Relaxed structures: PbTiO3/LaAl0.5Sc0.5O3 on Ca0.5Pb0.5Zr0.5Ge0.5O3(001)

Each layer is strained to the substrate's lattice, and an alloy is one ordered cell. In a superlattice, the layers' middles were held while the interfaces relaxed.

A superlattice of the two layers (Al6La11O72Pb13Sc5Ti13), relaxed in r2SCAN:
120
Lattice="5.555 0 0 0 5.555 0 0.1004 0 47.1629" pbc="T T T"
Ti 2.738 2.72 0.019
Al 0.021 5.506 0.022
O 4.196 1.388 0.268
O 4.199 4.182 0.281
O 0.312 0.026 1.883
La 5.552 2.725 1.916
La 2.791 5.465 1.921
O 2.488 2.818 1.99
O 3.926 1.253 3.638
O 4.314 3.921 3.637
Sc 5.557 0.017 3.909
Al 2.818 2.782 3.913
O 1.289 1.645 4.167
O 1.664 4.305 4.156
O 3.194 2.715 5.794
La 2.77 0.136 5.861
La 0.061 2.918 5.876
O 5.184 5.487 5.959
O 1.214 1.488 7.533
O 1.507 4.369 7.535
Al 0.037 0 7.842
Sc 2.814 2.777 7.842
O 4.121 1.186 8.149
O 4.414 4.067 8.152
O 0.455 0.066 9.72
La 5.566 2.65 9.796
La 2.858 5.427 9.809
O 2.414 2.844 9.885
O 4.009 1.29 11.454
O 4.302 3.964 11.456
Sc 0.055 0 11.763
Al 2.832 2.777 11.763
O 1.362 1.591 12.07
O 1.655 4.265 12.073
O 3.251 2.711 13.641
La 2.807 0.128 13.717
La 0.099 2.905 13.73
O 5.21 5.489 13.807
O 1.238 1.496 15.371
O 1.547 4.379 15.387
Al 0.064 0.003 15.678
Sc 2.852 2.776 15.679
O 4.142 1.174 15.981
O 4.453 4.063 15.992
O 0.468 0.079 17.552
La 0.052 2.657 17.644
O 2.471 2.817 17.706
La 2.879 5.429 17.652
O 4.036 1.309 19.327
O 4.326 3.945 19.337
Al 2.833 2.774 19.584
Sc 0.083 5.549 19.58
O 1.636 4.219 19.802
O 1.349 1.619 19.861
Pb 2.816 0.124 21.461
La 0.107 2.899 21.54
O 3.173 2.745 21.556
O 5.416 5.454 21.642
O 1.411 1.417 23.311
O 1.491 4.111 23.347
Ti 0.077 0.114 23.526
Ti 2.908 2.888 23.472
O 4.228 1.32 23.638
O 4.338 4.045 23.648
Pb 2.887 0.227 25.523
O 2.727 2.677 25.495
Pb 0.127 2.984 25.514
O 0.253 5.462 25.5
O 4.256 1.318 27.378
O 4.275 4.104 27.382
Ti 0.11 0.109 27.472
Ti 2.88 2.892 27.456
O 1.52 1.302 27.558
O 1.462 4.083 27.561
O 2.995 2.705 29.439
O 5.54 5.488 29.44
Pb 2.885 0.158 29.453
Pb 0.102 2.931 29.455
O 1.484 1.394 31.328
O 1.494 4.171 31.328
Ti 0.1 0 31.411
Ti 2.878 2.777 31.411
O 4.262 1.384 31.493
O 4.272 4.161 31.493
O 0.215 0 33.38
Pb 2.881 0 33.38
Pb 0.097 2.777 33.38
O 2.763 2.778 33.38
Ti 0.1 0 35.349
O 4.262 1.384 35.266
Ti 2.878 2.777 35.349
O 4.272 4.161 35.266
O 1.484 1.394 35.431
O 1.494 4.171 35.431
Pb 2.875 0 37.318
O 5.541 0 37.318
Pb 0.104 2.778 37.318
O 2.993 2.777 37.318
O 1.473 1.466 39.221
O 1.523 4.244 39.227
Ti 2.878 2.68 39.285
Ti 0.091 5.454 39.316
O 4.276 1.445 39.372
O 4.267 4.216 39.368
O 0.216 0.089 41.286
Pb 0.092 2.538 41.282
O 2.787 2.862 41.293
Pb 2.839 5.328 41.283
O 4.308 1.464 43.197
Ti 2.879 2.651 43.248
O 4.251 4.236 43.201
Ti 5.638 5.428 43.33
O 1.489 1.45 43.358
O 1.514 4.231 43.361
Pb 5.626 2.572 45.232
O 3.047 2.838 45.247
Pb 2.846 5.349 45.241
O 5.531 0.065 45.278
O 1.502 1.382 47.12
O 1.507 4.175 47.112
